Relaxed point defects in YVO4 (I41/amd)

Each is one defect in a periodic cell, named by the atoms that it adds and removes. Nearby atoms may have rearranged, and its site needn't be the most stable one. Unless it was free, the lattice is the bulk crystal's, which may come from another functional.

Mo in place of one V atom (MoO64V15Y16, charge +1), loosely relaxed in r2SCAN:
96
Lattice="7.1293 -7.1293 6.284 7.1293 7.1293 6.284 -7.1293 -7.1293 6.284" pbc="T T T"
O -1.313 -1.767 2.82
O 1.314 -1.768 2.821
V 0 -1.773 3.921
Y 3.634 1.782 3.948
O 3.569 -3.102 4.404
O 3.567 -0.463 4.402
O -0.001 -3.088 5.02
O 0.001 -0.427 4.993
Y 0 -5.346 5.498
V 3.565 -1.782 5.499
O -4.917 -5.348 6.002
O -2.257 -5.347 5.977
O 2.257 -5.348 5.976
O 4.918 -5.348 6.003
O 2.252 1.782 5.972
O 4.89 1.783 5.98
O 2.245 -1.779 6.594
O 4.884 -1.78 6.596
Y 7.13 -1.713 7.049
Y 7.129 5.278 7.049
V -3.573 -5.347 7.075
V 3.572 -5.347 7.075
Y 0 -1.791 7.061
V 3.567 1.782 7.077
O 0 -6.662 7.537
O 7.131 -6.704 7.529
O 0.001 -4.03 7.537
O 7.13 -3.991 7.524
O 7.129 0.473 7.544
O 7.13 3.092 7.544
O -3.58 -6.661 8.176
O 3.577 -6.661 8.176
O -3.579 -4.033 8.176
O 3.578 -4.034 8.176
O 3.563 0.468 8.173
O 3.564 3.097 8.173
Y -3.562 -8.914 8.641
Y 3.562 -8.914 8.64
V 0 -5.346 8.631
Mo 7.13 -5.346 8.64
Y 3.562 -1.78 8.64
V 7.129 1.782 8.65
O -1.314 -8.912 9.107
O 1.314 -8.911 9.108
O -1.314 -1.781 9.108
O 1.314 -1.779 9.108
O 5.816 -1.796 9.105
O 8.443 -1.795 9.105
O -1.309 -5.347 9.736
O 1.309 -5.346 9.737
O 5.814 1.782 9.744
O 8.445 1.783 9.744
O 5.773 -5.345 9.754
O 8.486 -5.343 9.755
V 0 -8.909 10.204
Y 3.495 -5.347 10.232
V 0 -1.783 10.204
V 7.13 -1.789 10.206
Y 3.575 1.782 10.22
Y 10.684 1.782 10.22
O 3.561 -10.231 10.687
O 3.563 -7.592 10.686
O 3.562 -3.102 10.685
O 10.696 -3.102 10.685
O 3.561 -0.463 10.688
O 10.699 -0.463 10.687
O -0.001 -10.224 11.307
O 0 -7.585 11.3
O -0.001 -3.107 11.3
O 7.129 -3.133 11.278
O 0 -0.469 11.309
O 7.13 -0.474 11.304
Y 0 -12.475 11.693
V 3.564 -8.911 11.783
Y 0 -5.346 11.783
V 3.564 -1.783 11.783
V 10.695 -1.783 11.782
Y 7.13 -5.345 11.873
O 2.24 -5.347 12.264
O 4.878 -5.346 12.256
O 2.246 -8.91 12.88
O 4.884 -8.907 12.878
O 2.246 -1.785 12.88
O 4.884 -1.786 12.878
O 9.375 -1.787 12.877
O 12.013 -1.784 12.88
Y 7.13 -1.771 13.345
V 3.563 -5.347 13.361
O 7.129 -6.662 13.829
O 7.13 -4.031 13.83
O 3.565 -6.661 14.457
O 3.566 -4.033 14.457
Y 3.568 -8.909 14.924
V 7.129 -5.347 14.925
O 5.814 -5.347 16.02
O 8.445 -5.346 16.02

Mo in place of one V atom (MoO32V7Y8, atomic moments summing to 0.9 μB), loosely relaxed in HSE06:
48
Lattice="0 7.1293 -6.284 7.1293 0 -6.284 -7.1293 0 -6.284" pbc="T T T"
O -1.31 5.376 -16.033
O 1.308 5.382 -16.044
V 0.002 5.365 -14.948
O -3.59 6.653 -14.445
O 3.584 6.658 -14.444
O -0.002 4.043 -13.886
O 0.021 6.665 -13.841
Y 0 1.782 -13.403
V -3.565 5.346 -13.355
V 3.565 5.346 -13.356
O -4.876 5.326 -12.267
O 4.871 5.321 -12.266
O -2.254 5.367 -12.266
O 2.258 5.372 -12.267
Y 0.007 5.354 -11.815
O -0.108 0.44 -11.428
O 0.108 3.124 -11.427
O -3.53 3.09 -10.666
O 3.533 3.092 -10.677
Mo 0 1.782 -10.223
Y -3.565 5.346 -10.213
Y 3.564 5.346 -10.213
O -1.308 5.311 -9.761
O 1.31 5.316 -9.749
O -1.334 1.675 -9.001
O 1.333 1.888 -9.001
V -0.003 5.328 -8.664
Y -3.572 1.774 -8.611
Y 3.571 1.788 -8.611
O -3.584 4.034 -8.159
O 3.589 4.039 -8.16
O -0.023 4.028 -7.557
O 0.001 6.651 -7.604
Y 0 1.782 -7.009
O -4.88 1.759 -6.587
O 4.88 1.803 -6.586
O -2.261 1.782 -6.539
O 2.261 1.78 -6.54
V -3.583 1.779 -5.477
V 3.582 1.784 -5.477
Y -0.008 5.338 -5.531
O 0.001 0.468 -5.01
O -0.001 3.096 -5.011
O -3.601 0.473 -4.38
O 3.595 0.471 -4.392
V 0 1.782 -3.93
O -1.311 1.783 -2.844
O 1.311 1.782 -2.843
